Relaxed structures from a DFT study of an O vacancy holding one H in amorphous In-Zn oxide (In:Zn = 2:1)

They can include metastable forms and reference structures, such as a clean host or a free molecule. Learned potentials proposed many of the starting structures, and made any amorphous part.

A periodic cell (HIn48O95Zn24, charge +1), relaxed in r2SCAN:
168
Lattice="13.0532 0 0 0 13.0532 0 0 0 13.0532" pbc="T T T"
O 9.856 8.877 0.23
Zn 4.413 4.62 0.345
O 0.138 7.923 0.296
In 0.902 12.159 0.36
O 5.24 6.327 0.546
Zn 10.212 10.815 0.486
O 7.06 3.499 0.634
O 4.722 11.472 0.563
O 5.191 1.012 0.708
Zn 6.544 10.581 0.733
In 10.938 0.779 0.837
O 9.178 12.66 0.812
O 12.575 5.086 0.896
Zn 3.456 7.244 0.914
O 11.941 11.896 0.898
O 2.655 5.495 1.05
In 7.378 5.539 0.997
O 2.367 0.575 1.105
O 9.479 4.773 1.181
O 12.73 1.656 1.383
O 3.355 9.024 1.483
O 7.909 7.478 1.613
O 4.027 3.229 1.751
H 10.083 2.106 1.875
Zn 5.862 2.499 1.857
Zn 8.661 3.079 2.079
In 13.036 7.002 2.113
In 4.142 12.882 2.08
In 12.628 3.521 2.223
Zn 7.917 13.044 2.186
Zn 9.686 8.359 2.276
O 7.079 11.206 2.413
O 1.184 11.54 2.405
O 10.259 10.329 2.51
In 0.98 0.754 2.816
O 7.358 1.727 2.845
O 11.06 7.097 2.812
In 12.257 10.775 2.828
Zn 10.189 5.42 2.902
In 2.761 4.399 2.984
O 6.441 5.438 3.012
O 0.452 8.908 3.013
In 2.488 9.935 3.086
In 6.68 7.536 3.316
O 1.206 2.938 3.393
O 1.146 5.775 3.377
O 3.972 11.474 3.557
O 8.952 4.14 3.796
O 11.596 4.258 3.788
O 12.282 12.969 3.806
O 8.406 8.746 3.874
Zn 5.673 10.585 3.895
In 8.742 10.836 3.935
O 9.044 12.938 3.945
O 2.486 0.78 4.172
O 5.277 8.714 4.295
Zn 10.704 0.649 4.546
O 5.271 0.894 4.508
In 7.285 4.788 4.845
O 3.551 4.011 4.95
O 12.127 10.322 4.943
In 7.311 0.741 4.968
In 13.038 5.238 5.046
O 6.92 11.517 5.005
In 0.398 8.677 5.14
O 2.295 9.505 5.079
Zn 10.189 3.644 5.267
Zn 4.831 2.579 5.409
O 7.046 6.813 5.376
Zn 12.934 12.09 5.416
In 3.718 12.759 5.443
In 1.819 2.317 5.471
O 10.121 1.815 5.898
O 6.696 3.018 5.931
In 8.633 8.169 5.854
O 0.563 6.91 6.073
O 9.215 10.348 6.064
In 5.326 7.925 6.302
O 1.209 4.116 6.393
O 11.559 4.586 6.379
O 1.53 12.149 6.358
O 8.806 4.823 6.546
O 0.155 1.649 6.625
O 3.485 1.605 6.628
O 10.473 7.786 6.582
O 4.493 11.313 6.659
In 11.163 10.034 6.824
In 3.007 5.079 6.854
In 7.369 11.002 6.928
O 7.928 0.102 6.977
In 2.414 10.276 7.034
O 11.562 12.267 6.985
O 4.857 6.022 7.181
O 7.087 8.842 7.219
O 0.31 9.413 7.334
O 3.884 8.812 7.545
In 10.054 0.589 7.622
In 10.408 5.886 7.562
In 12.559 3.295 7.716
In 7.776 3.534 7.739
In 0.4 0.032 7.943
Zn 0.635 7.415 8.007
O 2.191 6.242 8.433
O 3.595 3.797 8.621
In 3.554 1.739 8.733
O 8.807 2.048 8.734
In 4.666 11.584 8.725
O 11.99 6.775 8.818
O 10.885 9.831 8.842
O 2.634 11.487 8.803
O 5.228 0.577 8.879
O 10.913 4.19 8.931
Zn 5.21 5.041 8.879
Zn 7.526 7.946 8.936
O 6.781 11.304 8.927
In 7.308 0.469 9.028
O 9.008 6.673 9.088
O 11.712 1.351 9.221
O 1.642 1.139 9.348
In 3.549 7.758 9.269
Zn 13.002 9.823 9.347
O 0.614 3.843 9.432
O 6.67 3.993 9.407
O 9.283 12.615 9.477
O 1.657 8.671 9.624
O 0.035 11.755 9.576
O 5.77 8.19 9.849
In 10.56 8.02 9.866
Zn 9.518 10.731 9.871
In 2.437 4.811 10.118
In 10.231 2.7 10.299
In 12.255 5.296 10.304
O 4.239 5.988 10.328
O 8.523 9.113 10.301
In 1.98 12.337 10.561
In 6.598 10.018 10.71
In 11.595 12.713 10.676
Zn 8.821 5.666 10.78
O 4.68 10.985 10.832
In 0.428 2.286 10.884
O 12.234 8.804 10.946
O 7.042 1.07 11.134
O 3.533 0.6 11.308
O 8.818 3.829 11.317
O 1.032 5.979 11.253
In 6.816 3.196 11.51
O 10.716 6.35 11.51
O 11.83 3.577 11.578
In 1.161 8.12 11.559
O 10.281 11.368 11.601
O 0.324 0.356 11.749
In 5.482 7.122 11.686
O 10.413 1.128 11.816
In 8.71 12.894 11.808
O 1.929 3.355 11.949
O 4.768 3.441 11.899
O 3.356 8.056 11.935
O 7.512 6.436 11.987
In 5.36 12.82 11.955
O 1.828 10.856 12.107
O 7.134 11.573 12.091
Zn 11.42 8.048 12.607
O 6.295 9.023 12.606
In 3.698 9.998 12.617
Zn 8.139 8.184 12.779
In 3.393 2.057 12.868
Zn 10.794 4.756 12.862
Zn 1.179 4.964 12.929

A periodic cell (HIn48O95Zn24, charge +1), relaxed in HSE06:
168
Lattice="13.0532 0 0 0 13.0532 0 0 0 13.0532" pbc="T T T"
O 9.874 8.881 0.22
O 0.153 7.876 0.283
Zn 4.426 4.626 0.36
In 0.882 12.188 0.358
O 5.252 6.336 0.529
Zn 10.222 10.821 0.478
O 4.732 11.446 0.518
O 7.059 3.509 0.639
O 5.176 0.984 0.696
Zn 6.552 10.581 0.706
In 10.925 0.786 0.824
O 9.177 12.657 0.782
O 12.594 5.048 0.899
Zn 3.48 7.264 0.92
O 11.937 11.915 0.902
In 7.387 5.543 0.996
O 2.351 0.584 1.108
O 2.671 5.505 1.075
O 9.479 4.754 1.179
O 12.705 1.644 1.429
O 3.345 9.054 1.49
O 7.923 7.475 1.616
O 4.025 3.225 1.745
Zn 5.863 2.472 1.834
H 10.078 2.075 1.887
In 4.107 12.816 1.984
Zn 8.639 3.076 2.1
In 13.043 7.007 2.115
In 12.651 3.515 2.242
Zn 7.932 13.019 2.174
Zn 9.71 8.354 2.265
O 7.083 11.179 2.407
O 1.17 11.551 2.391
O 10.268 10.33 2.518
In 0.973 0.744 2.83
O 7.346 1.689 2.845
O 11.073 7.074 2.786
In 12.25 10.798 2.844
Zn 10.207 5.39 2.891
In 2.764 4.393 2.984
O 6.485 5.453 3.018
O 0.439 8.921 3.009
In 2.465 9.959 3.071
In 6.715 7.528 3.326
O 1.227 2.929 3.391
O 1.133 5.762 3.362
O 3.974 11.507 3.528
O 8.959 4.13 3.815
O 11.611 4.242 3.795
O 12.284 12.947 3.826
O 8.434 8.725 3.883
Zn 5.658 10.576 3.878
In 8.734 10.805 3.928
O 9.031 12.897 3.95
O 2.411 0.758 4.239
O 5.308 8.696 4.291
Zn 10.688 0.62 4.553
O 5.292 0.924 4.6
O 3.556 4.047 4.942
In 7.309 4.802 4.857
In 7.301 0.659 4.957
In 13.036 5.25 5.035
O 12.122 10.318 4.958
O 6.913 11.475 5.018
In 0.408 8.705 5.133
O 2.27 9.575 5.061
Zn 10.195 3.633 5.288
O 7.064 6.814 5.389
Zn 12.929 12.083 5.447
In 3.727 12.798 5.436
In 1.792 2.321 5.487
Zn 4.84 2.619 5.455
O 10.136 1.799 5.905
In 8.638 8.168 5.862
O 6.657 3.137 5.991
O 0.523 6.935 6.033
O 9.223 10.339 6.061
In 5.341 7.927 6.293
O 1.215 4.136 6.372
O 11.569 4.61 6.378
O 1.485 12.166 6.437
O 3.462 1.64 6.63
O 8.827 4.824 6.572
O 10.453 7.791 6.618
O 0.148 1.683 6.666
O 4.421 11.352 6.662
In 3.023 5.073 6.837
In 11.165 10.034 6.832
In 7.404 10.991 6.936
O 7.921 0.094 6.968
In 2.413 10.309 7.031
O 11.53 12.27 6.999
O 4.836 6.057 7.199
O 7.095 8.839 7.213
O 0.323 9.406 7.343
O 3.874 8.812 7.495
In 10.036 0.598 7.633
In 10.409 5.885 7.566
In 12.573 3.34 7.707
In 7.77 3.567 7.761
In 0.342 0.059 7.971
Zn 0.623 7.407 7.974
O 2.183 6.235 8.393
O 3.587 3.802 8.621
In 3.537 1.75 8.714
O 8.78 2.052 8.724
In 4.656 11.6 8.721
O 11.996 6.747 8.817
O 10.9 9.827 8.841
O 5.207 0.59 8.88
O 10.928 4.17 8.925
Zn 5.197 5.049 8.891
Zn 7.538 7.955 8.94
O 6.748 11.303 8.896
O 2.648 11.419 8.855
In 7.287 0.471 9.014
O 9.032 6.682 9.103
O 11.668 1.304 9.219
In 3.554 7.748 9.201
O 1.646 1.137 9.354
O 0.617 3.835 9.431
O 6.673 4.028 9.42
Zn 13.04 9.827 9.354
O 9.222 12.612 9.477
O 1.683 8.636 9.642
O 0.04 11.765 9.596
In 10.585 8.015 9.838
O 5.766 8.188 9.844
Zn 9.541 10.735 9.87
In 2.422 4.833 10.084
In 10.23 2.689 10.288
In 12.243 5.278 10.306
O 4.209 6.016 10.319
O 8.517 9.135 10.279
In 1.984 12.352 10.555
In 6.595 10.019 10.696
In 11.614 12.729 10.697
Zn 8.829 5.666 10.796
O 4.696 10.986 10.828
In 0.452 2.304 10.899
O 12.25 8.771 10.929
O 7.035 1.071 11.123
O 1.024 5.946 11.244
O 3.533 0.59 11.331
O 8.817 3.812 11.292
In 6.824 3.193 11.51
O 10.729 6.331 11.51
In 1.169 8.062 11.547
O 11.834 3.556 11.559
O 10.301 11.39 11.585
In 5.481 7.135 11.677
O 0.319 0.386 11.752
O 10.402 1.131 11.815
In 8.711 12.894 11.779
O 4.793 3.437 11.917
In 5.365 12.815 11.926
O 1.95 3.352 11.95
O 7.508 6.431 11.989
O 3.345 8.056 11.98
O 1.835 10.915 12.12
O 7.139 11.58 12.065
Zn 11.431 8.032 12.592
O 6.325 9.019 12.581
In 3.666 10.002 12.595
Zn 8.15 8.174 12.781
In 3.411 2.062 12.861
Zn 10.818 4.748 12.874
Zn 1.208 4.963 12.939

A periodic cell (HIn48O95Zn24, charge -1), relaxed in r2SCAN:
168
Lattice="13.0532 0 0 0 13.0532 0 0 0 13.0532" pbc="T T T"
O 9.789 9.012 0.118
Zn 4.537 4.54 0.301
O 6.639 3.702 0.397
O 0.228 7.72 0.385
In 0.816 12.201 0.384
Zn 10.224 10.898 0.465
O 5.199 6.34 0.559
O 4.697 11.455 0.568
O 5.193 0.999 0.703
Zn 6.541 10.61 0.728
O 9.118 12.633 0.787
In 10.761 1.022 0.937
Zn 3.39 7.164 0.947
O 11.877 11.976 0.944
O 12.581 4.85 0.96
O 2.666 5.402 0.993
In 7.395 5.535 0.954
O 2.341 0.566 1.114
O 9.401 4.634 1.126
O 12.744 1.669 1.425
O 3.307 8.963 1.458
O 7.848 7.505 1.579
Zn 5.927 2.509 1.798
O 4.029 3.18 1.752
O 10.938 7.188 1.92
In 4.108 12.882 2.075
Zn 7.914 0.015 2.191
Zn 9.038 2.917 2.158
In 13.036 6.804 2.231
Zn 9.562 8.506 2.169
O 7.062 11.223 2.423
O 1.163 11.499 2.408
In 12.36 3.437 2.509
O 10.225 10.374 2.533
Zn 10.156 5.608 2.703
In 0.943 0.769 2.841
O 7.46 1.84 2.767
In 12.226 10.798 2.85
In 2.776 4.381 2.963
O 6.558 5.401 2.997
O 0.365 8.831 3.059
In 2.431 9.882 3.062
In 6.691 7.515 3.326
O 1.125 3.055 3.536
O 11.91 5.258 3.535
O 1.518 5.982 3.527
O 3.953 11.443 3.541
O 9.208 4.209 3.789
O 12.278 12.941 3.835
H 11.369 2.536 3.889
O 8.419 8.754 3.87
Zn 5.673 10.586 3.881
O 9.058 12.993 3.944
In 8.755 10.872 3.971
O 2.539 0.823 4.101
O 5.307 8.702 4.325
Zn 10.726 0.924 4.375
O 5.336 0.87 4.493
In 7.433 4.765 4.79
In 7.374 0.775 5.004
O 3.576 3.965 4.972
O 12.101 10.305 4.97
O 6.937 11.487 5.013
In 0.216 5.289 5.096
O 2.308 9.48 5.07
In 0.401 8.675 5.18
Zn 4.873 2.565 5.358
Zn 10.228 3.627 5.353
O 7.093 6.778 5.365
Zn 12.871 12.095 5.448
In 3.721 12.747 5.403
In 1.861 2.32 5.48
O 6.784 2.986 5.85
In 8.645 8.161 5.854
O 9.973 1.791 5.951
O 9.229 10.33 6.104
O 0.603 6.952 6.2
O 11.651 4.55 6.291
In 5.322 7.932 6.332
O 1.532 12.147 6.315
O 1.274 4.097 6.481
O 8.871 4.811 6.547
O 10.515 7.754 6.507
O 0.181 1.623 6.617
O 3.523 1.566 6.611
O 4.468 11.298 6.642
In 3.052 5.079 6.9
In 11.187 10 6.873
In 7.366 10.975 6.94
O 7.892 0.066 6.991
In 2.401 10.271 7.022
O 11.579 12.227 7.056
O 4.902 6.017 7.15
O 7.1 8.808 7.231
O 0.314 9.454 7.356
In 10.045 0.536 7.622
In 10.492 5.897 7.551
O 3.875 8.816 7.612
In 12.588 3.267 7.714
In 7.823 3.489 7.691
In 0.427 13.046 7.949
Zn 0.678 7.432 8.112
O 2.249 6.228 8.505
O 3.619 3.785 8.621
In 3.557 1.732 8.723
O 8.798 2.012 8.733
In 4.629 11.558 8.715
O 2.593 11.476 8.799
O 5.205 0.545 8.878
O 10.933 4.181 8.879
Zn 5.22 5.08 8.865
O 11.998 6.788 8.873
O 10.902 9.743 8.891
O 6.737 11.272 8.918
In 7.286 0.438 9.028
Zn 7.556 7.917 8.965
O 9.058 6.665 9.107
O 11.726 1.359 9.219
O 1.652 1.119 9.331
O 6.619 3.92 9.288
O 0.641 3.834 9.421
In 3.52 7.785 9.373
Zn 12.953 9.806 9.447
O 9.245 12.57 9.431
O 0.02 11.743 9.605
O 1.558 8.627 9.663
O 5.784 8.175 9.853
Zn 9.538 10.704 9.877
In 10.569 7.987 10.043
In 2.509 4.738 10.203
In 10.197 2.704 10.279
In 12.278 5.268 10.307
O 4.288 5.973 10.345
O 8.504 9.109 10.316
In 1.967 12.317 10.584
In 6.568 10.012 10.7
In 11.597 12.745 10.705
In 0.394 2.268 10.846
Zn 8.844 5.644 10.814
O 4.637 10.967 10.822
O 6.998 1.06 11.11
O 12.193 8.785 11.121
O 8.713 3.795 11.234
O 3.509 0.57 11.321
O 1.048 5.904 11.277
In 6.684 3.192 11.369
O 11.797 3.551 11.527
O 10.718 6.281 11.569
In 1.098 8.035 11.616
O 10.275 11.401 11.564
O 0.332 0.362 11.736
O 4.583 3.412 11.708
In 5.473 7.139 11.718
O 10.373 1.146 11.784
O 3.345 8.081 11.823
In 8.692 12.904 11.8
O 1.872 3.294 11.938
O 7.522 6.479 11.969
In 5.332 12.806 11.953
O 7.107 11.574 12.061
O 1.796 10.882 12.158
O 6.252 9.046 12.607
In 3.656 9.985 12.624
Zn 8.12 8.236 12.723
In 3.346 2.044 12.87
Zn 10.873 4.684 12.92
Zn 11.386 7.9 12.938
Zn 1.132 4.853 12.973

A periodic cell (HIn48O95Zn24, charge -1), relaxed in HSE06:
168
Lattice="13.0532 0 0 0 13.0532 0 0 0 13.0532" pbc="T T T"
O 9.787 9.032 0.124
Zn 4.508 4.545 0.311
O 6.722 3.695 0.441
O 0.25 7.668 0.374
In 0.841 12.136 0.385
O 5.2 6.329 0.522
Zn 10.267 10.935 0.483
O 4.704 11.444 0.566
O 5.141 0.979 0.708
Zn 6.541 10.607 0.748
In 10.54 1.497 0.783
O 12.124 11.306 0.85
O 9.282 12.769 0.786
O 12.583 4.801 0.948
Zn 3.392 7.182 0.921
O 2.655 5.412 1.001
In 7.34 5.604 0.956
O 2.294 0.586 1.093
O 9.358 4.801 1.131
O 12.581 1.517 1.449
O 3.344 8.98 1.486
O 7.814 7.571 1.586
O 4.011 3.185 1.738
Zn 5.907 2.482 1.77
O 10.986 7.253 1.998
In 4.02 12.84 2.016
Zn 8.014 0.022 2.191
Zn 8.868 3.093 2.16
In 13.049 6.78 2.224
Zn 9.56 8.542 2.167
O 7.12 11.241 2.421
In 12.347 3.377 2.477
O 1.248 11.525 2.458
O 10.218 10.399 2.584
Zn 10.172 5.651 2.72
In 0.892 0.703 2.84
O 7.434 1.827 2.769
In 12.283 10.656 2.833
In 2.743 4.351 2.948
O 6.57 5.457 3.023
O 0.44 8.793 3.072
In 2.48 9.898 3.078
In 6.714 7.544 3.356
O 1.109 2.99 3.471
O 11.909 5.187 3.505
O 1.49 5.936 3.518
O 3.999 11.478 3.537
H 11.289 2.494 3.815
O 9.174 4.26 3.819
O 12.278 12.868 3.848
O 8.429 8.752 3.907
Zn 5.704 10.605 3.877
In 8.777 10.872 3.998
O 9.046 12.999 3.979
O 2.49 0.798 4.116
O 5.33 8.718 4.339
Zn 10.75 0.877 4.393
O 5.342 0.891 4.574
In 7.416 4.804 4.824
O 3.553 3.966 4.949
In 7.348 0.721 5.004
O 12.123 10.235 4.98
O 6.959 11.47 5.041
In 0.176 5.293 5.079
O 2.326 9.531 5.081
In 0.463 8.671 5.185
Zn 4.868 2.591 5.394
Zn 10.196 3.617 5.362
O 7.093 6.799 5.403
In 3.72 12.775 5.397
In 1.828 2.307 5.453
Zn 12.88 12.032 5.452
O 6.754 3.064 5.884
In 8.644 8.177 5.879
O 10.059 1.782 5.981
O 9.249 10.332 6.131
O 0.584 6.944 6.171
O 11.63 4.568 6.285
In 5.336 7.932 6.331
O 1.26 4.099 6.428
O 1.498 12.15 6.384
O 10.491 7.747 6.539
O 0.179 1.643 6.631
O 3.484 1.59 6.602
O 8.859 4.809 6.585
O 4.42 11.348 6.664
In 3.045 5.058 6.861
In 11.207 9.971 6.883
O 7.887 0.078 6.989
In 2.417 10.303 7.038
In 7.406 10.982 6.964
O 4.87 6.022 7.148
O 11.562 12.204 7.059
O 7.103 8.824 7.238
O 0.338 9.43 7.378
In 10.035 0.522 7.624
In 10.473 5.892 7.557
O 3.869 8.798 7.564
In 12.585 3.291 7.681
In 7.79 3.505 7.713
In 0.364 0.017 7.959
Zn 0.665 7.416 8.09
O 2.236 6.207 8.453
O 3.592 3.777 8.61
In 3.537 1.731 8.693
O 8.777 2.018 8.718
In 4.64 11.6 8.727
O 5.207 0.582 8.86
O 10.94 4.165 8.86
Zn 5.189 5.064 8.866
O 11.999 6.753 8.867
O 10.92 9.721 8.898
O 6.726 11.288 8.91
O 2.632 11.4 8.861
In 7.284 0.446 9.03
Zn 7.56 7.945 8.981
O 9.066 6.688 9.121
O 11.727 1.318 9.213
O 1.656 1.101 9.33
O 6.607 3.935 9.312
In 3.524 7.758 9.296
O 0.619 3.812 9.404
O 9.218 12.558 9.403
Zn 12.996 9.804 9.451
O 0.031 11.745 9.613
O 1.595 8.578 9.679
O 5.764 8.192 9.853
Zn 9.567 10.703 9.873
In 10.603 7.965 10.03
In 2.461 4.757 10.141
In 10.188 2.715 10.234
In 12.255 5.24 10.305
O 4.243 5.99 10.327
O 8.49 9.141 10.32
In 1.976 12.328 10.58
In 6.576 10.032 10.71
In 11.622 12.748 10.721
In 0.395 2.259 10.843
Zn 8.837 5.66 10.832
O 4.688 10.995 10.835
O 7.008 1.051 11.119
O 12.224 8.756 11.109
O 8.716 3.798 11.209
O 3.527 0.562 11.322
O 1.027 5.876 11.252
In 6.711 3.188 11.404
O 11.787 3.53 11.517
O 10.718 6.271 11.537
In 1.118 7.988 11.609
O 10.277 11.437 11.554
O 10.34 1.17 11.7
In 5.455 7.154 11.695
O 0.327 0.357 11.753
O 4.636 3.396 11.758
In 8.705 12.892 11.804
O 1.887 3.286 11.904
O 3.336 8.057 11.904
O 7.499 6.504 11.959
In 5.343 12.804 11.966
O 1.877 10.908 12.137
O 7.131 11.587 12.101
O 6.241 9.059 12.595
In 3.681 9.973 12.623
Zn 8.12 8.249 12.718
In 3.348 2.038 12.845
Zn 10.861 4.75 12.932
Zn 1.142 4.847 12.958
Zn 11.44 8.036 12.956

A periodic cell (HIn48O95Zn24, charge +1), relaxed in r2SCAN:
168
Lattice="13.0532 0 0 0 13.0532 0 0 0 13.0532" pbc="T T T"
O 9.839 8.917 0.23
Zn 4.368 4.624 0.28
O 0.137 7.911 0.285
In 0.832 12.225 0.372
O 7.071 3.577 0.515
O 5.197 6.339 0.519
Zn 10.193 10.871 0.509
O 4.722 11.487 0.583
O 5.233 1.023 0.719
H 9.057 4.007 0.655
Zn 6.527 10.571 0.724
O 9.107 12.622 0.823
O 9.521 4.818 0.946
O 12.639 5.072 0.923
Zn 3.422 7.262 0.904
O 11.873 11.983 0.944
In 10.768 0.936 1.029
O 2.655 5.501 1.034
In 7.226 5.574 0.991
O 2.39 0.587 1.122
O 12.75 1.629 1.355
O 3.332 9.035 1.484
O 7.903 7.448 1.613
O 4.075 3.252 1.728
Zn 5.975 2.551 1.765
In 13.041 7.003 2.111
In 4.167 12.919 2.111
In 12.615 3.471 2.227
Zn 7.822 12.951 2.184
Zn 9.68 8.367 2.258
O 7.043 11.132 2.436
O 1.156 11.555 2.396
O 10.242 10.319 2.532
Zn 9.079 2.48 2.587
O 10.999 7.003 2.633
In 0.981 0.758 2.817
In 12.227 10.825 2.835
O 7.332 1.658 2.874
Zn 10.16 5.34 2.857
In 2.781 4.398 2.966
O 6.427 5.435 3.021
O 0.403 8.913 3.011
In 2.451 9.961 3.069
In 6.696 7.536 3.337
O 1.214 2.956 3.397
O 1.183 5.807 3.374
O 3.951 11.475 3.558
O 8.977 4.058 3.745
O 11.605 4.287 3.776
O 12.288 12.982 3.831
O 8.425 8.718 3.879
Zn 5.632 10.564 3.907
In 8.731 10.81 3.957
O 9.007 12.915 3.963
O 2.467 0.777 4.184
O 5.278 8.689 4.308
Zn 10.679 0.671 4.491
O 5.234 0.859 4.487
In 7.296 4.753 4.815
O 3.561 4.011 4.937
In 7.257 0.675 4.994
In 0.02 5.253 5.031
O 12.117 10.345 4.95
O 6.897 11.479 5.022
In 0.39 8.7 5.14
O 2.274 9.546 5.065
Zn 10.232 3.651 5.296
Zn 4.825 2.564 5.376
O 7.071 6.778 5.373
Zn 12.931 12.113 5.438
In 1.819 2.318 5.472
In 3.682 12.743 5.455
O 10.128 1.814 5.888
O 6.703 2.99 5.895
In 8.635 8.152 5.867
O 0.58 6.93 6.062
O 9.205 10.334 6.078
In 5.329 7.905 6.303
O 1.218 4.12 6.382
O 11.59 4.614 6.367
O 1.528 12.159 6.384
O 8.833 4.79 6.498
O 0.155 1.647 6.631
O 3.491 1.607 6.618
O 10.489 7.777 6.556
O 4.476 11.312 6.677
In 3.016 5.079 6.843
In 11.162 10.042 6.827
In 7.36 10.979 6.948
O 7.919 0.086 6.981
In 2.411 10.276 7.04
O 11.56 12.272 7.008
O 4.873 6.006 7.157
O 7.084 8.819 7.219
O 0.307 9.428 7.334
O 3.862 8.786 7.515
In 10.047 0.581 7.617
In 10.412 5.891 7.552
In 12.568 3.3 7.7
In 7.79 3.509 7.702
In 0.389 0.039 7.97
Zn 0.655 7.434 7.994
O 2.201 6.243 8.424
O 3.606 3.805 8.604
In 3.569 1.75 8.722
O 8.825 2.046 8.718
In 4.653 11.595 8.744
O 11.998 6.801 8.789
O 10.882 9.833 8.839
O 2.624 11.455 8.831
O 5.232 0.581 8.865
O 10.925 4.191 8.906
Zn 5.218 5.052 8.859
Zn 7.531 7.945 8.948
O 6.766 11.3 8.932
In 7.311 0.466 9.035
O 9.015 6.671 9.078
O 1.666 1.141 9.339
O 11.743 1.372 9.273
O 6.655 3.961 9.348
In 3.544 7.769 9.261
Zn 13.002 9.852 9.347
O 0.646 3.854 9.394
O 9.274 12.623 9.479
O 1.649 8.669 9.611
O 0.02 11.775 9.606
O 5.764 8.215 9.832
In 10.568 8.028 9.862
Zn 9.536 10.745 9.883
In 2.464 4.807 10.112
In 12.293 5.311 10.232
In 10.242 2.708 10.311
O 4.253 6.001 10.315
O 8.529 9.119 10.298
In 1.983 12.344 10.578
In 6.601 10.029 10.713
In 0.441 2.298 10.847
Zn 8.841 5.679 10.8
In 11.606 12.752 10.753
O 12.243 8.831 10.943
O 4.673 10.988 10.85
O 7.035 1.077 11.126
O 1.045 5.98 11.238
O 3.546 0.599 11.316
O 8.8 3.833 11.268
In 6.79 3.21 11.442
O 11.872 3.614 11.534
O 10.744 6.392 11.467
In 1.16 8.119 11.547
O 10.283 11.383 11.606
O 0.362 0.388 11.739
In 5.471 7.16 11.669
O 4.734 3.44 11.845
In 8.713 12.916 11.821
O 10.399 1.165 11.875
O 1.941 3.355 11.929
O 3.348 8.085 11.933
O 7.497 6.455 11.969
In 5.367 12.823 11.969
O 1.792 10.895 12.145
O 7.134 11.578 12.088
Zn 11.428 8.155 12.616
O 6.308 9.018 12.601
In 3.658 10.037 12.631
Zn 11.041 4.907 12.799
Zn 8.149 8.181 12.768
In 3.4 2.05 12.873
Zn 1.206 4.949 12.905
